Relaxed structures from a DFT study of C at the asymmetric 22° grain boundary (10 -9 -1 7)/(5 -11 6 7) in hcp Ru

They can include metastable forms and reference structures, such as a clean host or a free molecule. Learned potentials proposed many of the starting structures, and made any amorphous part.

A form of the boundary (C8Ru270), relaxed in r2SCAN:
278
Lattice="8.3278 0 0.0052 3.4715 14.2352 0.0167 1.8886 -2.329 31.4815" pbc="T T T"
Ru 4.686 6.586 0.114
Ru 4.903 9.229 0.152
Ru 2.5 8.148 0.319
Ru 2.718 10.792 0.372
Ru 8.654 9.702 0.529
Ru 8.862 12.338 0.573
Ru 6.445 11.276 0.786
Ru 6.646 13.907 0.82
Ru 4.231 12.848 1.027
Ru 0.977 1.235 1.056
Ru 6.92 0.157 1.232
Ru 7.13 2.786 1.275
Ru 4.713 1.729 1.453
Ru 4.908 4.341 1.464
Ru 2.494 3.283 1.711
Ru 2.72 5.929 1.759
Ru 8.652 4.851 1.937
Ru 8.857 7.496 1.942
Ru 6.45 6.394 2.088
Ru 6.684 9.026 2.136
Ru 4.262 7.978 2.378
Ru 4.458 10.624 2.423
Ru 10.381 9.546 2.652
Ru 10.619 12.196 2.709
Ru 8.231 11.062 2.767
Ru 8.434 13.76 2.797
Ru 2.741 1.054 3.111
Ru 5.988 12.686 3.06
Ru 0.365 0.001 3.374
Ru 8.879 2.607 3.415
Ru 6.658 4.205 3.466
Ru 6.472 1.568 3.554
Ru 4.256 3.092 3.692
Ru 4.504 5.703 3.722
Ru 2.093 4.672 4.014
Ru 2.261 7.329 4.01
Ru 8.173 6.249 4.173
Ru 6.018 7.722 4.287
Ru 6.219 10.376 4.343
Ru 8.425 8.88 4.387
Ru 3.802 9.377 4.654
Ru 4.089 11.994 4.756
Ru 7.797 12.43 4.86
Ru 10.158 13.558 5.038
Ru 4.528 0.858 5.134
Ru 9.982 10.901 5.081
Ru 2.193 -0.251 5.367
Ru 2.267 2.359 5.432
Ru 8.341 4.053 5.544
Ru 5.998 3.074 5.699
C 7.989 10.492 5.68
Ru 3.861 4.419 5.915
Ru 4.015 7.103 5.875
Ru 8.184 1.363 6.008
Ru 6.281 5.701 6.09
Ru 9.771 6.271 6.246
Ru 5.799 8.961 6.444
C 11.17 12.563 6.423
Ru 10.327 8.781 6.549
Ru 6.183 11.567 6.644
Ru 7.957 7.967 7.117
Ru 3.74 10.731 7.105
Ru 8.238 13.269 7.105
C 1.392 1.79 7.247
Ru 1.71 4.003 7.372
Ru 5.49 1.46 7.474
Ru 4.409 13.281 7.553
C 5.408 6.573 7.697
Ru 8.491 10.641 7.664
Ru 7.459 3.185 7.902
Ru 2.995 0.735 7.951
Ru 3.476 5.745 7.964
Ru 4.077 8.297 8.211
Ru 8.136 5.668 8.255
Ru 10.383 12.422 8.326
Ru 3.791 3.196 8.548
Ru 6.057 10.008 8.699
Ru 7.589 0.731 8.767
Ru 9.99 7.413 8.787
Ru 5.748 4.902 8.965
Ru 6.714 12.499 9.042
Ru 10.631 9.946 9.186
Ru 1.305 2.373 9.28
Ru 6.31 7.44 9.376
Ru 5.24 -0.103 9.569
Ru 4.305 11.626 9.711
Ru 10.227 4.944 9.791
Ru 5.886 2.422 9.942
Ru 8.249 9.134 9.883
Ru 1.494 -0.098 10.099
Ru 3.9 6.653 10.283
Ru 7.844 4.104 10.396
Ru 8.876 11.642 10.368
Ru 3.475 1.592 10.628
Ru 4.54 9.163 10.648
Ru 8.475 6.641 10.795
Ru 10.878 13.329 10.839
Ru 4.131 4.113 11.029
Ru 6.501 10.86 11.127
Ru 8.074 1.621 11.27
Ru 10.448 8.332 11.312
Ru 6.091 5.828 11.507
Ru 7.15 13.38 11.532
Ru 11.099 10.855 11.712
Ru 10.05 3.315 11.804
Ru 5.665 0.821 12.026
Ru 6.727 8.354 11.958
Ru 10.691 5.858 12.231
Ru 4.74 12.548 12.221
Ru 6.318 3.349 12.428
Ru 8.692 10.032 12.436
Ru 1.93 0.83 12.647
Ru 4.33 7.557 12.722
Ru 8.28 5.037 12.918
Ru 9.35 12.562 12.861
Ru 3.907 2.528 13.133
Ru 4.969 10.081 13.122
Ru 8.926 7.566 13.323
Ru 7.851 0.027 13.366
Ru 4.558 5.059 13.555
Ru 6.944 11.762 13.609
Ru 8.502 2.556 13.788
Ru 10.894 9.256 13.822
Ru 4.129 0.054 14.028
Ru 6.525 6.746 14.045
Ru 11.547 11.78 14.239
Ru 10.475 4.242 14.28
Ru 6.099 1.74 14.511
Ru 7.17 9.273 14.455
Ru 1.72 -0.767 14.737
Ru 11.121 6.774 14.704
Ru 6.749 4.269 14.927
Ru 9.138 10.967 14.957
Ru 2.374 1.76 15.148
Ru 4.761 8.463 15.2
Ru 6.32 -0.741 15.378
Ru 8.715 5.957 15.42
Ru 4.343 3.453 15.647
Ru 5.417 10.993 15.619
Ru 9.364 8.485 15.836
Ru 8.29 0.946 15.864
Ru 4.993 5.981 16.063
Ru 7.388 12.679 16.105
Ru 8.946 3.475 16.283
Ru 11.334 10.178 16.334
Ru 4.57 0.971 16.526
Ru 6.958 7.67 16.555
Ru 11.988 12.705 16.746
Ru 2.586 5.164 16.778
Ru 6.538 2.666 17.027
Ru 7.608 10.198 16.971
Ru 2.161 0.158 17.244
Ru 3.233 7.696 17.203
Ru 7.182 5.192 17.438
Ru 9.579 11.884 17.455
Ru 2.814 2.683 17.661
Ru 5.205 9.383 17.695
Ru 6.764 0.176 17.874
Ru 9.15 6.88 17.927
Ru 5.856 11.911 18.117
Ru 4.782 4.373 18.16
Ru 9.8 9.41 18.35
Ru 8.739 1.857 18.361
Ru 4.358 -0.624 18.622
Ru 5.428 6.901 18.565
Ru 9.378 4.382 18.761
Ru 11.778 11.108 18.836
Ru 5.016 1.906 19.047
Ru 7.39 8.589 19.055
Ru 8.967 -0.609 19.262
Ru 3.017 6.08 19.252
Ru 6.981 3.584 19.525
Ru 8.042 11.118 19.457
Ru 3.657 8.624 19.679
Ru 2.609 1.083 19.771
Ru 6.557 -1.441 19.951
Ru 7.617 6.111 19.976
Ru 3.26 3.607 20.171
Ru 5.634 10.318 20.213
Ru 7.207 1.079 20.355
Ru 9.577 7.825 20.453
Ru 2.83 -1.39 20.644
Ru 5.232 5.298 20.688
Ru 9.168 2.775 20.835
Ru 10.233 10.347 20.854
Ru 4.832 0.296 21.115
Ru 5.864 7.835 21.087
Ru 9.808 5.285 21.2
Ru 12.213 12.036 21.384
Ru 7.821 9.516 21.541
Ru 5.458 2.804 21.6
Ru 3.481 6.994 21.692
Ru 9.403 0.312 21.772
Ru 8.467 12.041 21.913
Ru 7.398 4.498 22.107
Ru 4.075 9.565 22.198
Ru 3.077 1.993 22.297
Ru 6.994 -0.56 22.441
Ru 7.96 7.036 22.518
Ru 3.718 4.525 22.695
Ru 6.119 11.207 22.715
Ru 7.651 1.93 22.784
Ru 9.917 8.742 22.934
Ru 3.325 -0.483 23.157
Ru 5.571 6.27 23.228
Ru 9.631 3.641 23.271
Ru 10.231 6.193 23.519
Ru 10.713 11.203 23.531
Ru 6.248 8.753 23.581
Ru 5.217 1.298 23.819
C 8.3 5.365 23.785
Ru 9.299 -1.342 23.93
Ru 8.218 10.478 24.008
Ru 11.997 7.936 24.111
C 12.316 10.149 24.235
Ru 5.47 -1.33 24.378
Ru 9.968 1.208 24.377
Ru 5.751 3.972 24.366
Ru 7.525 0.371 24.839
Ru 3.38 3.158 24.934
Ru 7.908 2.977 25.039
C 2.538 -0.624 25.06
Ru 3.937 5.668 25.237
Ru 7.426 6.237 25.392
Ru 5.523 10.576 25.474
Ru 9.693 4.835 25.608
Ru 9.847 7.519 25.568
C 5.719 1.447 25.802
Ru 7.71 8.864 25.784
Ru 5.367 7.886 25.938
Ru 11.44 9.58 26.051
Ru 11.515 12.19 26.116
Ru 9.18 11.081 26.349
Ru 3.55 -1.619 26.445
Ru 3.725 1.037 26.402
Ru 5.911 -0.492 26.622
Ru 9.619 -0.056 26.726
Ru 9.906 2.561 26.829
Ru 7.488 1.562 27.139
Ru 5.283 3.058 27.096
Ru 7.689 4.216 27.196
Ru 5.535 5.689 27.31
Ru 11.447 4.609 27.472
Ru 11.615 7.267 27.469
Ru 9.204 6.235 27.761
Ru 9.452 8.846 27.791
Ru 7.236 10.37 27.928
Ru 7.05 7.733 28.017
Ru 4.829 9.331 28.067
Ru 13.343 11.938 28.108
Ru 7.72 -0.747 28.423
Ru 10.967 10.884 28.372
Ru 5.274 -1.822 28.685
Ru 5.476 0.876 28.716
Ru 3.089 -0.258 28.774
Ru 3.327 2.392 28.831
Ru 9.249 1.314 29.06
Ru 9.445 3.961 29.104
Ru 7.024 2.913 29.347
Ru 7.258 5.545 29.395
Ru 4.851 4.443 29.541
Ru 5.055 7.087 29.546
Ru 10.988 6.01 29.723
Ru 11.214 8.655 29.772
Ru 8.8 7.598 30.019
Ru 8.995 10.209 30.029
Ru 6.578 9.152 30.207
Ru 6.787 11.781 30.251
Ru 12.731 10.704 30.427
Ru 9.477 -0.909 30.456
Ru 7.062 -1.968 30.663
Ru 7.263 0.662 30.697
Ru 4.845 -0.399 30.91
Ru 5.053 2.236 30.954
Ru 10.989 1.146 31.111
Ru 11.208 3.79 31.163
Ru 8.805 2.709 31.331
Ru 9.022 5.352 31.369
